Relaxed point defects in W11Li9N20 (C2/m)

Each is one defect in a periodic cell, named by the atoms that it adds and removes. Nearby atoms may have rearranged, and its site needn't be the most stable one. Unless it was free, the lattice is the bulk crystal's, which may come from another functional.

One N vacancy (Li27N59W33), relaxed in r2SCAN:
119
Lattice="-7.5275 -7.2544 -0.003 -7.5275 7.2544 -0.003 10.0506 0 -10.387" pbc="T T T"
Li 0.015 -3.056 -10.383
Li 5.035 -3.039 -10.388
Li 2.53 -1.633 -10.375
Li 2.53 1.633 -10.375
Li 5.035 3.039 -10.388
Li 0.015 3.056 -10.383
W -4.967 0 -10.344
N 1.708 -5.846 -9.144
N -0.809 -1.398 -9.145
N 4.219 -1.406 -9.134
N -3.367 0 -9.121
N 1.624 0 -9.131
N 6.653 0 -9.119
N -0.809 1.398 -9.145
N 4.219 1.406 -9.134
N 1.708 5.846 -9.144
N -0.833 -4.353 -9.03
N 4.171 -4.355 -9.041
N 1.67 -2.9 -9.028
N 1.67 2.9 -9.028
N -0.833 4.353 -9.03
N 4.171 4.355 -9.041
W 0.828 -4.343 -7.807
W -1.679 -2.887 -7.825
W 3.342 -2.887 -7.807
W -4.159 -1.501 -7.819
W 0.856 -1.482 -7.79
W 5.882 -1.487 -7.783
W -6.696 0 -7.804
W -1.693 0 -7.838
W 3.319 0 -7.809
W -4.159 1.501 -7.819
W 0.856 1.482 -7.79
W 5.882 1.487 -7.783
W -1.679 2.887 -7.825
W 3.342 2.887 -7.807
W 0.828 4.343 -7.807
N -0.826 -4.344 -6.571
N -3.344 -2.869 -6.584
N 1.675 -2.902 -6.57
N -5.799 -1.421 -6.629
N -0.878 -1.409 -6.626
N 4.187 -1.433 -6.618
N -8.344 0 -6.61
N 1.668 0 -6.607
N -5.799 1.421 -6.629
N -0.878 1.409 -6.626
N 4.187 1.433 -6.618
N -3.344 2.869 -6.584
N 1.675 2.902 -6.57
N -0.826 4.344 -6.571
Li -2.501 -4.354 -5.188
Li -5.001 -2.914 -5.186
Li 0.024 -2.939 -5.182
Li -7.539 -1.475 -5.182
Li 2.512 -1.461 -5.187
Li -10.034 0 -5.191
Li -0.01 0 -5.194
Li -7.539 1.475 -5.182
Li 2.512 1.461 -5.187
Li -5.001 2.914 -5.186
Li 0.024 2.939 -5.182
Li -2.501 4.354 -5.188
Li -2.424 -1.591 -5.132
Li -5.153 0 -5.11
Li -2.424 1.591 -5.132
N -4.17 -4.348 -3.806
N -6.679 -2.901 -3.805
N -1.659 -2.913 -3.802
N -9.188 -1.43 -3.758
N -4.17 -1.427 -3.762
N 0.848 -1.434 -3.752
N -6.684 0 -3.769
N -1.666 0 -3.781
N 3.359 0 -3.768
N -9.188 1.43 -3.758
N -4.17 1.427 -3.762
N 0.848 1.434 -3.752
N -6.679 2.901 -3.805
N -1.659 2.913 -3.802
N -4.17 4.348 -3.806
W -5.837 -4.353 -2.566
W -8.347 -2.9 -2.562
W -3.328 -2.901 -2.562
W -10.882 -1.486 -2.594
W -5.862 -1.487 -2.584
W -0.842 -1.48 -2.586
W -8.328 0 -2.571
W -3.305 0 -2.577
W 1.705 0 -2.57
W -10.882 1.486 -2.594
W -5.862 1.487 -2.584
W -0.842 1.48 -2.586
W -8.347 2.9 -2.562
W -3.328 2.901 -2.562
W -5.837 4.353 -2.566
N -9.183 -4.354 -1.348
N -4.164 -4.352 -1.347
N -6.672 -2.903 -1.345
N -11.656 0 -1.255
N -1.6 0 -1.262
N -6.672 2.903 -1.345
N -9.183 4.354 -1.348
N -4.164 4.352 -1.347
N -6.708 -5.853 -1.24
N -9.213 -1.414 -1.241
N -4.195 -1.405 -1.24
N -6.631 0 -1.248
N -9.213 1.414 -1.241
N -4.195 1.405 -1.24
N -6.708 5.853 -1.24
Li -7.533 -4.207 -0.009
Li -12.538 -1.638 -0.014
Li -2.499 -1.616 -0.004
W -10.025 0 -0.037
W -5.013 0 -0.001
Li -12.538 1.638 -0.014
Li -2.499 1.616 -0.004
Li -7.533 4.207 -0.009
